Relaxed surfaces of Ag2MgSiTe4 (I-42m)

Miller indices refer to the conventional cell with roughly a = 6.4 Å, c = 12.6 Å. A slab's termination, or an adsorbate's site, needn't be the most stable one. Unless it was free, the lattice is the bulk crystal's, which may come from another functional.

A (101) slab (12 Ag, 6 Mg, 6 Si and 24 Te atoms), relaxed in r2SCAN+rVV10 with the first 26 atoms held:
48
Lattice="7.6772 0 0 -2.5523 11.4506 0 0 0 31.2277" pbc="T T F"
Ag 3.839 5.154 11.407
Ag -1.276 10.879 11.407
Te 1.229 4.465 11.968
Te 3.792 10.19 11.968
Mg 5.115 1.147 12.809
Mg 0 6.872 12.809
Te 2.5 0.46 13.651
Te 5.063 6.185 13.651
Ag 1.276 2.865 14.212
Ag 3.839 8.59 14.212
Te 6.344 2.454 14.999
Te 1.229 8.179 14.999
Si 5.115 4.583 15.614
Si 0 10.308 15.614
Te 2.708 4.081 16.229
Te 5.27 9.807 16.229
Ag 6.391 0.576 17.016
Ag 1.276 6.301 17.016
Te 6.344 5.612 17.577
Te 1.229 11.337 17.577
Mg 2.552 2.294 18.418
Mg 5.115 8.019 18.418
Te -0.062 1.607 19.26
Te 2.5 7.332 19.26
Ag 6.391 4.012 19.821
Ag 1.276 9.737 19.821
Te -0.002 4.867 7.861
Te 2.494 10.315 7.89
Ag 4.046 1.116 9.032
Ag -1.35 6.801 9.18
Te 3.636 6.831 9.221
Te 1.368 1.401 9.263
Mg 6.634 0.294 9.583
Si 0.151 3.56 9.871
Si 2.53 8.903 9.989
Te 5.388 2.875 10.626
Te 0.091 8.607 10.648
Te 3.78 3.576 20.532
Te -1.462 9.365 20.603
Si 2.418 5.601 21.24
Si 7.518 0.164 21.341
Mg 3.57 8.665 21.668
Te 2.521 11.161 21.912
Te 0.147 4.985 22.001
Ag 6.026 6.976 21.995
Ag 2.952 1.627 22.162
Te 3.607 6.486 23.272
Te 0.806 0.821 23.463

A (001) slab (4 Ag, 2 Mg, 2 Si and 8 Te atoms), relaxed in r2SCAN+rVV10:
16
Lattice="6.2726 0 0 0 6.2726 0 0 0 26.9327" pbc="T T F"
Ag 0 3.136 8.547
Te 1.989 1.48 8.778
Te 4.284 4.793 8.778
Mg 0 0 10.275
Si 3.136 3.136 10.343
Te 4.675 1.786 11.847
Te 1.597 4.486 11.847
Ag 3.136 0 13.216
Ag 0 3.136 13.716
Te 1.539 1.35 15.085
Te 4.733 4.923 15.085
Si 0 0 16.589
Mg 3.136 3.136 16.657
Te 5.125 1.656 18.155
Te 1.148 4.616 18.155
Ag 3.136 0 18.385

A (323) slab (14 Ag, 7 Mg, 7 Si and 28 Te atoms), relaxed in r2SCAN+rVV10 with the first 19 atoms held:
56
Lattice="11.7316 0 0 -5.0174 13.0859 0 0 0 25.3856" pbc="T T F"
Si 5.031 6.439 10.814
Te 4.294 4.023 11.024
Ag 0.842 7.834 11.215
Te -0.034 5.249 11.601
Mg -3.347 9.228 11.617
Te 7.376 6.587 11.762
Ag 4.196 10.623 12.018
Te 3.456 7.968 12.079
Si 0.007 12.017 12.42
Te -0.73 9.602 12.63
Ag 0.835 0.326 12.821
Mg 8.378 1.721 13.223
Te 6.674 10.827 13.207
Te 2.352 12.165 13.368
Ag 4.189 3.115 13.624
Te 3.449 0.461 13.685
Si 0 4.51 14.026
Te -0.737 2.094 14.236
Ag 7.543 5.905 14.427
Te 0.916 4.801 7.498
Te 1.177 9.247 7.701
Te -1.487 6.114 7.922
Ag 2.537 6.903 8.126
Te 5.235 6.79 8.365
Ag 5.977 9.322 8.804
Si 10.303 1.053 8.858
Te -2.872 9.51 8.87
Si -0.625 8.216 9.121
Te 4.73 11.608 9.41
Ag -2.573 12.085 9.588
Mg 2.161 10.776 9.775
Mg 1.66 3.757 9.986
Te 0.109 12.695 10.012
Te 0.871 1.101 10.168
Ag 9.16 5.097 10.246
Ag 6.112 2.146 10.349
Te 8.764 2.391 10.565
Te 2.352 4.716 14.991
Mg 3.328 7.52 14.973
Te 6.686 3.099 15.068
Te -1.477 6.068 15.344
Ag -0.468 9.096 15.311
Si 6.722 9.926 15.604
Te 5.942 7.541 15.981
Ag 2.604 11.189 15.978
Mg 9.354 3.632 16.157
Mg -1.936 12.658 16.414
Ag 11.389 0.853 16.747
Te -2.716 9.969 16.667
Ag 1.969 2.842 16.806
Te 1.739 8.749 16.792
Te 5.206 11.424 16.932
Si 7.017 1.535 17.044
Te 0.738 12.672 17.589
Te 8.976 2.076 18.366
Te 1.766 0.86 18.464

A (213) slab (10 Ag, 5 Mg, 5 Si and 20 Te atoms), relaxed in r2SCAN+rVV10 with the first 15 atoms held:
40
Lattice="7.6772 0 0 2.5625 13.7898 0 0 0 25.6724" pbc="T T F"
Ag 1.276 1.189 10.693
Te 5.27 12.631 10.877
Mg 5.115 3.329 11.276
Te 6.344 0.788 11.486
Ag 1.276 5.469 11.858
Te 2.5 3.044 12.324
Si 5.115 7.609 12.44
Te 6.344 5.414 12.745
Ag 8.953 9.749 13.022
Te 2.708 7.401 13.205
Mg 5.115 11.889 13.604
Te 6.344 9.347 13.815
Ag 6.391 0.239 14.187
Te 2.5 11.604 14.653
Si 2.552 2.379 14.769
Te 7.802 13.306 7.657
Te 1.275 2.343 8.13
Ag 3.864 1.718 8.31
Te 5.522 3.981 8.615
Te 1.297 6.533 8.864
Si 7.992 4.255 9.361
Ag 3.843 5.895 9.409
Te 5.256 8.189 10.011
Si 7.682 12.854 10.031
Ag 3.866 10.48 10.194
Te 8.892 10.612 10.296
Mg 7.913 8.095 10.95
Te 3.737 0.107 15.193
Te 7.802 2.36 15.503
Ag 6.119 5.207 15.49
Mg 2.335 6.396 16.06
Te 3.781 3.941 16.288
Ag 6.512 8.208 16.353
Mg 3.539 13.725 16.394
Si 2.524 10.501 17.075
Te 3.829 8.401 17.319
Ag 6.017 12.095 17.379
Te 7.704 6.054 17.467
Te 7.848 10.198 17.853
Te 3.564 12.214 18.63

A (211) slab (8 Ag, 4 Mg, 4 Si and 16 Te atoms), relaxed in r2SCAN+rVV10 with the first 12 atoms held:
32
Lattice="7.6772 0 0 -0.0102 11.7316 0 0 0 26.1969" pbc="T T F"
Te 3.885 1.775 10.974
Ag 1.276 2.513 11.469
Te 2.397 9.32 11.853
Si 7.667 10.055 12.153
Te 1.323 4.991 12.675
Ag 6.391 5.865 12.838
Te 0.052 0.669 13.111
Mg 5.115 1.675 13.522
Te 6.438 8.478 13.711
Ag 3.828 9.216 14.206
Te 4.959 4.292 14.591
Si 2.552 5.026 14.891
Te 3.468 4.134 7.545
Te 2.24 6.788 8.083
Ag 0.942 4.599 8.804
Te 7.14 2.441 9.007
Ag 7.467 7.176 9.353
Si 4.998 3.567 9.56
Te 6.813 9.891 9.794
Te 5.278 5.912 10.439
Ag 4.379 10.794 10.604
Mg 2.625 6.723 10.897
Te 4.07 11.691 15.427
Ag 1.22 0.826 15.602
Mg 0.664 8.925 15.713
Te 2.854 7.26 16.034
Te 1.204 3.565 16.493
Ag 6.019 3.149 16.821
Mg 3.203 1.845 17.34
Te 0.3 10.879 17.576
Si 5.364 11.039 17.838
Te 5.323 1.711 18.984

A (314) slab (14 Ag, 7 Mg, 7 Si and 28 Te atoms), relaxed in r2SCAN+rVV10 with the first 20 atoms held:
56
Lattice="7.6772 0 0 -2.5523 19.1621 0 0 0 26.0282" pbc="T T F"
Te 6.344 0.19 11.29
Mg 5.115 2.739 11.39
Te 1.229 10.104 11.425
Si 0 12.32 11.39
Te 5.27 12.02 12.124
Ag 1.276 4.792 12.228
Ag 3.839 14.373 12.228
Te 2.5 2.328 12.396
Te 1.229 13.878 12.966
Te 6.344 4.629 13.101
Si 5.115 6.845 13.066
Mg 0 16.426 13.066
Te 2.708 6.545 13.8
Ag 1.276 8.898 13.904
Ag 3.839 18.48 13.904
Te 5.063 16.016 14.072
Te 6.344 8.403 14.642
Si 2.552 1.371 14.742
Mg 5.115 10.952 14.742
Te 1.229 18.317 14.777
Te 2.583 18.388 7.265
Te 1.238 1.797 7.503
Te 3.408 10.769 7.51
Ag 3.858 1.465 8.05
Ag 5.681 11.773 8.265
Te 5.462 3.601 8.735
Mg 2.794 13.094 8.689
Si 0.29 3.356 9.122
Te -0.004 13.308 9.059
Te 1.32 5.643 9.471
Ag -1.226 15.691 9.638
Si 2.527 17.82 9.608
Te 3.748 15.535 9.718
Ag 4.011 5.61 9.824
Ag 1.162 1.123 10.231
Ag 3.835 10.533 10.241
Te 0.119 17.8 10.568
Te 5.159 7.877 10.765
Mg 0.165 7.422 11.566
Te 0.114 1.292 15.428
Te 2.476 10.722 15.579
Ag 1.022 13.212 15.678
Ag 6.16 3.993 15.799
Mg -1.602 17.949 16.017
Te 3.747 2.797 16.399
Mg 2.28 5.279 16.509
Si 5.013 14.814 16.46
Te -1.463 12.614 16.671
Ag 0.855 16.448 16.807
Ag 6.333 7.142 17.186
Si 2.037 9.05 17.364
Te 2.699 14.587 17.37
Te -0.044 4.874 17.834
Te 3.628 7.318 18.032
Te -1.541 16.332 18.155
Te -0.088 9.427 18.351

A (314) slab (14 Ag, 7 Mg, 7 Si and 28 Te atoms), relaxed in r2SCAN+rVV10 with the first 20 atoms held:
56
Lattice="7.6772 0 0 -2.5523 19.1621 0 0 0 26.0282" pbc="T T F"
Te 6.344 0.19 11.29
Mg 5.115 2.739 11.39
Te 1.229 10.104 11.425
Si 0 12.32 11.39
Te 5.27 12.02 12.124
Ag 1.276 4.792 12.228
Ag 3.839 14.373 12.228
Te 2.5 2.328 12.396
Te 1.229 13.878 12.966
Te 6.344 4.629 13.101
Si 5.115 6.845 13.066
Mg 0 16.426 13.066
Te 2.708 6.545 13.8
Ag 1.276 8.898 13.904
Ag 3.839 18.48 13.904
Te 5.063 16.016 14.072
Te 6.344 8.403 14.642
Si 2.552 1.371 14.742
Mg 5.115 10.952 14.742
Te 1.229 18.317 14.777
Te 2.558 18.4 7.276
Te 1.202 1.846 7.504
Te 3.409 10.767 7.513
Ag 3.806 1.457 8.082
Ag 5.681 11.773 8.273
Te 5.425 3.603 8.737
Mg 2.795 13.097 8.681
Te -0.004 13.309 9.06
Si 0.255 3.37 9.167
Te 1.292 5.676 9.468
Ag -1.228 15.69 9.645
Si 2.518 17.819 9.614
Te 3.746 15.534 9.716
Ag 3.98 5.607 9.832
Ag 1.15 1.127 10.225
Ag 3.834 10.531 10.243
Te 0.113 17.8 10.575
Te 5.14 7.877 10.767
Mg 0.153 7.43 11.527
Te 0.114 1.299 15.432
Te 2.476 10.713 15.596
Ag 1.021 13.21 15.674
Ag 6.139 4.055 15.807
Mg -1.598 17.956 16.015
Te 3.755 2.781 16.415
Mg 2.295 5.256 16.484
Si 5.015 14.818 16.458
Te -1.464 12.617 16.667
Ag 0.855 16.449 16.809
Ag 6.313 7.063 17.135
Si 2.048 9.012 17.35
Te 2.699 14.584 17.364
Te -0.018 4.847 17.85
Te 3.631 7.281 18.038
Te -1.544 16.335 18.153
Te -0.092 9.337 18.327

A (111) slab (10 Ag, 5 Mg, 5 Si and 20 Te atoms), relaxed in r2SCAN+rVV10 with the first 15 atoms held:
40
Lattice="8.8708 0 0 -4.4354 13.2944 0 0 0 24.3104" pbc="T T F"
Si 0 5.907 10.336
Mg 4.435 5.907 10.336
Te -2.038 7.327 10.838
Te 2.038 7.327 10.838
Ag 2.218 2.214 11.381
Ag 6.653 2.214 11.381
Te 0 3.807 11.755
Te 4.435 3.688 12.093
Mg 0 11.815 12.427
Si 4.435 11.815 12.427
Te -2.397 13.235 12.929
Te 2.397 13.235 12.929
Ag -2.218 8.121 13.472
Ag 2.218 8.121 13.472
Te 4.435 9.715 13.845
Te 4.435 6.167 7.588
Te 0 5.268 7.938
Si 4.435 0.163 8.112
Ag 2.666 4.258 8.054
Ag 6.205 4.258 8.054
Te 2.363 1.623 8.598
Te 6.508 1.623 8.598
Te 0 11.414 9.663
Mg 0 0.887 9.882
Ag -2.166 9.825 9.882
Ag 2.166 9.825 9.882
Te 4.435 11.344 9.936
Te 0 9.672 14.201
Si 4.435 4.501 14.529
Mg 0 4.253 14.618
Te 2.371 5.838 15.137
Te 6.499 5.838 15.137
Ag 2.43 0.791 15.61
Ag 6.441 0.791 15.61
Mg 4.435 12.168 15.637
Te 4.435 2.555 16.148
Si 0 11.174 16.169
Te 0 1.958 16.274
Te -2.04 11.81 17.326
Te 2.04 11.81 17.326

A (111) slab (10 Ag, 5 Mg, 5 Si and 20 Te atoms), relaxed in r2SCAN+rVV10 with the first 15 atoms held:
40
Lattice="8.8708 0 0 -4.4354 13.2944 0 0 0 24.3104" pbc="T T F"
Si 0 5.907 10.336
Mg 4.435 5.907 10.336
Te -2.038 7.327 10.838
Te 2.038 7.327 10.838
Ag 2.218 2.214 11.381
Ag 6.653 2.214 11.381
Te 0 3.807 11.755
Te 4.435 3.688 12.093
Mg 0 11.815 12.427
Si 4.435 11.815 12.427
Te -2.397 13.235 12.929
Te 2.397 13.235 12.929
Ag -2.218 8.121 13.472
Ag 2.218 8.121 13.472
Te 4.435 9.715 13.845
Te 4.435 5.929 7.608
Te 0 5.247 7.951
Ag 2.593 4.1 8.205
Ag 6.277 4.1 8.205
Te 2.388 1.417 8.511
Te 6.482 1.417 8.511
Te 0 11.416 9.592
Si 4.435 0.697 9.934
Mg 0 0.955 9.947
Te 4.435 11.363 9.953
Ag -2.141 9.923 10.204
Ag 2.141 9.923 10.204
Te 0 9.681 14.212
Si 4.435 4.484 14.55
Mg 0 4.214 14.649
Te 2.365 5.825 15.113
Te 6.506 5.825 15.113
Ag 2.409 0.788 15.603
Ag 6.461 0.788 15.603
Mg 4.435 12.187 15.66
Te 4.435 2.539 16.149
Si 0 11.174 16.189
Te 0 1.956 16.321
Te -2.039 11.811 17.337
Te 2.039 11.811 17.337

A (102) slab (10 Ag, 5 Mg, 5 Si and 20 Te atoms), relaxed in r2SCAN+rVV10:
40
Lattice="6.2726 0 0 0 17.7327 0 0 0 23.5312" pbc="T T F"
Te 4.716 8.875 6.639
Te 4.497 17.529 6.996
Te 4.697 13.502 7.342
Te 4.963 4.424 7.431
Mg 3.568 6.832 7.954
Ag 3.715 10.98 7.963
Ag 3.601 2.139 8.068
Si 3.572 15.553 8.078
Ag 5.66 8.952 9.177
Ag 5.806 0.131 9.396
Te 1.565 15.716 9.494
Te 1.331 2.283 9.559
Si 0.002 4.457 9.554
Te 1.219 6.678 9.553
Mg 0.066 13.226 9.646
Te 1.577 10.892 9.674
Te 4.723 4.532 11.603
Ag 2.994 6.744 11.636
Te 4.518 9.035 11.712
Mg 3.09 2.21 11.766
Si 2.989 11.076 11.766
Te 4.518 13.118 11.819
Ag 2.994 15.409 11.895
Te 4.723 17.62 11.929
Mg 0.066 8.927 13.885
Te 1.577 11.261 13.857
Te 1.331 2.137 13.972
Te 1.565 6.436 14.038
Te 1.219 15.475 13.978
Si 0.002 17.696 13.977
Ag 5.806 4.289 14.135
Ag 5.66 13.201 14.355
Ag 3.601 2.281 15.463
Si 3.572 6.6 15.453
Ag 3.715 11.173 15.568
Mg 3.568 15.32 15.577
Te 4.963 17.728 16.1
Te 4.697 8.651 16.19
Te 4.497 4.624 16.535
Te 4.716 13.277 16.892

A (112) slab (6 Ag, 3 Mg, 3 Si and 12 Te atoms), relaxed in r2SCAN+rVV10 with the first 12 atoms held:
24
Lattice="7.6772 0 0 0 8.8708 0 0 0 25.0446" pbc="T T F"
Te 2.708 0 10.527
Te 6.344 2.038 10.604
Te 6.344 6.833 10.604
Te 2.5 4.435 10.82
Mg 2.552 0 13.354
Ag 6.391 2.218 13.354
Si 2.552 4.435 13.354
Ag 6.391 6.653 13.354
Te 0.145 4.435 14.147
Te 3.782 2.397 14.224
Te 3.782 6.474 14.224
Te 7.615 0 14.441
Te 5.098 0 7.155
Si 5.082 0 9.487
Ag 1.258 2.166 10.132
Ag 1.258 6.705 10.132
Mg 5.16 4.435 10.229
Ag 3.304 1.588 16.796
Ag 3.304 7.283 16.796
Mg 0.609 4.435 16.852
Si 7.454 0 16.977
Te 5.156 0 17.992
Te 0.941 1.983 18.119
Te 0.941 6.887 18.119

A (321) slab (12 Ag, 6 Mg, 6 Si and 24 Te atoms), relaxed in r2SCAN+rVV10 with the first 21 atoms held:
48
Lattice="7.6772 0 0 2.5421 18.6368 0 0 0 26.0642" pbc="T T F"
Te 2.397 9.778 10.921
Si 7.667 10.549 11.11
Te 3.885 2.186 11.159
Ag 1.276 2.988 11.541
Te 7.719 13.01 11.713
Mg 5.105 14.065 11.971
Te 1.323 5.617 12.37
Ag 6.391 6.505 12.402
Te 4.949 16.811 12.644
Si 2.542 17.581 12.833
Te 6.438 9.218 12.882
Ag 3.828 10.021 13.264
Te 7.729 1.405 13.436
Mg 5.115 2.461 13.695
Te 3.875 12.649 14.093
Ag 8.943 13.537 14.125
Te 4.959 5.206 14.367
Si 2.552 5.977 14.556
Te 8.99 16.251 14.606
Ag 6.381 17.053 14.987
Te 2.604 8.438 15.159
Te 3.492 4.004 7.425
Te 2.231 6.733 7.565
Ag 0.958 4.657 8.587
Ag 7.494 7.304 8.787
Te 6.727 10.012 8.86
Te 7.155 2.565 9.152
Te 4.388 13.895 9.378
Si 5.004 3.762 9.504
Ag 4.379 11.24 9.683
Te 5.281 6.214 10.02
Mg 2.625 7.077 10.34
Ag 2.062 14.449 10.56
Te 9.311 17.211 10.56
Ag 6.893 18.125 11.238
Mg 8.205 10.145 14.659
Si 5.56 13.438 15.729
Te 4.216 0.982 15.888
Ag 0.57 2.319 15.906
Mg 3.5 17.344 16.068
Te 7.642 12.295 16.371
Te 1.295 4.915 16.531
Ag 6.117 4.34 16.705
Te 5.344 15.424 17.114
Mg 2.826 2.721 17.601
Te 0.589 0.616 18.06
Si 5.545 0.717 18.278
Te 5.177 3.22 18.99

A (323) slab (14 Ag, 7 Mg, 7 Si and 28 Te atoms), relaxed in r2SCAN+rVV10 with the first 22 atoms held:
56
Lattice="11.7316 0 0 -5.0174 13.0859 0 0 0 25.4506" pbc="T T F"
Te 4.997 7.178 10.798
Mg 1.684 11.157 10.814
Te 0.675 8.515 10.959
Ag -2.505 12.552 11.215
Te -3.245 9.897 11.276
Si 10.055 0.86 11.617
Te 4.301 11.53 11.827
Ag 5.866 2.255 12.018
Mg 1.677 3.65 12.42
Te -0.027 12.756 12.404
Te 0.669 1.008 12.565
Ag 9.22 5.044 12.821
Te 8.48 2.39 12.882
Si 5.031 6.439 13.223
Te 4.294 4.023 13.433
Ag 0.842 7.834 13.624
Te -0.034 5.249 14.01
Mg -3.347 9.228 14.026
Te 7.376 6.587 14.171
Ag 4.196 10.623 14.427
Te 3.456 7.968 14.488
Si 0.007 12.017 14.829
Te -1.405 9.288 7.622
Te 5.194 10.437 7.59
Si 3.294 2.782 7.99
Te 2.344 10.799 7.989
Ag -0.299 11.736 8.316
Te 2.569 0.307 8.491
Ag 7.084 0.317 8.702
Mg 6.668 12.494 8.667
Te 9.77 1.416 9.165
Te 5.688 2.633 9.234
Ag -0.883 3.904 9.442
Te 1.786 4.102 9.688
Si -1.636 8.487 9.914
Mg 6.67 5.097 10.023
Te 9.295 6.012 10.142
Ag 2.41 6.646 10.149
Ag 5.968 9.919 10.158
Te -0.759 9.534 15.079
Ag 1.027 0.439 15.263
Mg 8.226 1.644 15.63
Te 6.694 10.657 15.723
Te 2.283 12.043 15.909
Ag 4.308 3.041 16.095
Te 3.555 0.363 16.254
Si -0.043 4.13 16.315
Mg 3.933 5.934 16.388
Si 7.182 8.331 16.553
Te 10.848 1.797 16.697
Ag -2.123 7.845 16.823
Ag 7.778 5.722 17.199
Te 6.725 3.243 17.349
Te 2.148 4.214 17.573
Te -1.322 5.543 17.977
Te 5.601 7.326 18.167
